Relaxed crystal structures

SbI3Cl6 (C2), relaxed in r2SCAN+D4:
{"group": "C2", "cell": {"a": 10.978, "b": 8.776, "c": 8.027, "beta": 112.85}, "sites": [["I", "2a", 0, 0, 0], ["I", "4c", 0.078, 0.7857, 0.8072], ["Sb", "2b", 0, 0.3594, 0.5], ["Cl", "4c", 0.9361, 0.3731, 0.7504], ["Cl", "4c", 0.164, 0.5656, 0.6339], ["Cl", "4c", 0.1645, 0.1793, 0.6489]]}

PSI3 (P21/m), relaxed in r2SCAN+D4:
{"group": "P2_1/m", "cell": {"a": 6.338, "b": 7.989, "c": 8.613, "beta": 101.29}, "sites": [["P", "2e", 0.8939, 0.25, 0.8334], ["I", "2e", 0.2907, 0.25, 0.8907], ["S", "2e", 0.7751, 0.25, 0.0242], ["I", "4f", 0.7746, 0.0105, 0.6584]]}

PSI3 (P21/m), relaxed in r2SCAN+rVV10:
{"group": "P2_1/m", "cell": {"a": 6.785, "b": 8.357, "c": 6.662, "beta": 104.84}, "sites": [["P", "2e", 0.6655, 0.25, 0.8949], ["I", "2e", 0.2909, 0.25, 0.7636], ["S", "2e", 0.7522, 0.25, 0.1922], ["I", "4f", 0.7739, 0.0206, 0.7184]]}

PSI3 (P21/m), relaxed in r2SCAN+D4:
{"group": "P2_1/m", "cell": {"a": 6.846, "b": 8.503, "c": 6.723, "beta": 104.57}, "sites": [["P", "2e", 0.6664, 0.25, 0.8922], ["I", "2e", 0.2958, 0.25, 0.7636], ["S", "2e", 0.7529, 0.25, 0.1859], ["I", "4f", 0.7742, 0.0244, 0.7177]]}

S8I (P-1), relaxed in r2SCAN+D4:
{"group": "P-1", "cell": {"a": 8.555, "b": 14.697, "c": 4.358, "alpha": 99.47, "beta": 94.05, "gamma": 100.56}, "sites": [["I", "2i", 0.1426, 0.0523, 0.1489], ["S", "2i", 0.4471, 0.1713, 0.5705], ["S", "2i", 0.6202, 0.1189, 0.3291], ["S", "2i", 0.8349, 0.1685, 0.5964], ["S", "2i", 0.9515, 0.2859, 0.4483], ["S", "2i", 0.9205, 0.4026, 0.749], ["S", "2i", 0.7398, 0.458, 0.5598], ["S", "2i", 0.5313, 0.4045, 0.7338], ["S", "2i", 0.4048, 0.2915, 0.4201]]}

S8I (P-1), relaxed in r2SCAN+rVV10:
{"group": "P-1", "cell": {"a": 8.508, "b": 14.593, "c": 4.299, "alpha": 99.33, "beta": 93.9, "gamma": 100.37}, "sites": [["I", "2i", 0.1434, 0.0527, 0.149], ["S", "2i", 0.4468, 0.1705, 0.5737], ["S", "2i", 0.6209, 0.1171, 0.3288], ["S", "2i", 0.8364, 0.1673, 0.599], ["S", "2i", 0.9534, 0.2853, 0.4464], ["S", "2i", 0.9217, 0.4028, 0.7505], ["S", "2i", 0.7402, 0.4591, 0.5589], ["S", "2i", 0.5306, 0.405, 0.7363], ["S", "2i", 0.404, 0.2916, 0.419]]}

(SeS7)2(I2) (P-1), relaxed in r2SCAN+D4:
{"group": "P-1", "cell": {"a": 8.687, "b": 14.754, "c": 4.392, "alpha": 99.13, "beta": 92.53, "gamma": 102.1}, "sites": [["I", "2i", 0.1424, 0.05, 0.1553], ["Se", "2i", 0.4426, 0.1629, 0.6004], ["S", "2i", 0.631, 0.1149, 0.3351], ["S", "2i", 0.8413, 0.1701, 0.5908], ["S", "2i", 0.9502, 0.2909, 0.4414], ["S", "2i", 0.9141, 0.4042, 0.7437], ["S", "2i", 0.7382, 0.4583, 0.5589], ["S", "2i", 0.53, 0.4051, 0.7404], ["S", "2i", 0.4026, 0.2921, 0.4392]]}

(SeS7)2(I2) (C2/m), relaxed in r2SCAN+D4:
{"group": "C2/m", "cell": {"a": 16.98, "b": 13.086, "c": 6.762, "beta": 128.58}, "sites": [["I", "4i", 0.0693, 0, 0.957], ["Se", "4i", 0.2583, 0, 0.9582], ["S", "8j", 0.2246, 0.1356, 0.7213], ["S", "8j", 0.3568, 0.186, 0.8087], ["S", "8j", 0.3694, 0.1281, 0.5451], ["S", "4i", 0.4579, 0, 0.6879]]}
